Computed properties of LaIr2GaSi (I4mm)

LaIr2GaSi was modelled from LaIr2GeSi (I4mm; itself a constructed crystal) by replacing Ge by Ga.

Method
r2SCAN: meta-GGA DFT (our DFT code), gave the structure
HSE06: hybrid DFT (our DFT code), relaxed for itself
PBEsol: plane-wave DFT (our DFT code), relaxed for itself
PET-OMat-S: machine-learned potential, relaxed for itself

Computing times, on virtual CPUs of a shared AMD EPYC server
Method | k-points | One run
r2SCAN (our DFT code) | 9×9×9 | 56 s on 1 CPU
r2SCAN (VASP) | 9×9×9 | not given
PBEsol (our DFT code) | 9×9×9 | 26 s on 1 CPU
LAK (VASP) | 9×9×9 | not given
rMS-RPBEl (VASP) | 9×9×9 | not given
HSE06 (our DFT code) | 7×7×7 | 52 s on 4 CPUs
PET-OMat-S | n/a | 1.2 s on 1 CPU
One run is the wall time to compute the 5-atom cell from scratch, at fixed geometry with those k-points, plus any analysis of its bands, orbitals and charges, which differs between methods.

HSE06 tends to make a metal's bands too wide and its moments too large, so a GGA is often nearer to measurement. The density of states is a broadened average over interpolated bands, and can be 20% or more from the value at the Fermi level itself.

Properties
Property | Method and value
Formation energy (eV/atom) | r2SCAN gives −1.004, HSE06 gives −1.078, PBEsol gives −0.916, PET-OMat-S gives −0.907
Volume per atom (Å³) | r2SCAN gives 18.25, HSE06 gives 18.11, PBEsol gives 17.82, PET-OMat-S gives 18.48
Bulk modulus (GPa) | PBEsol gives 149, PET-OMat-S gives 130
Density of states at E_F (states/eV per atom) | r2SCAN gives 0.41, HSE06 gives 0.34, PBEsol gives 0.43
Shear modulus (GPa) | PBEsol gives 87, PET-OMat-S gives 78
Debye temperature from elasticity (K) | PBEsol gives 346, PET-OMat-S gives 330
Highest phonon at Γ (cm⁻¹) | HSE06 gives 380, PBEsol gives 378, PET-OMat-S gives 365

It has no band gap in r2SCAN, and the states at the Fermi level are mainly La d and Ir d. It has none in HSE06 either.

Stability
At 0 K, PBEsol finds no imaginary vibration at the zone centre.

Structure
Tetragonal, I4mm (No. 107), with a = 4.201 Å, c = 10.342 Å
Si 2a (0, 0, 0.3667)
Ga 2a (0, 0, 0.6259)
La 2a (0, 0, 0.0019)
Ir 4b (0, 1/2, 0.2590)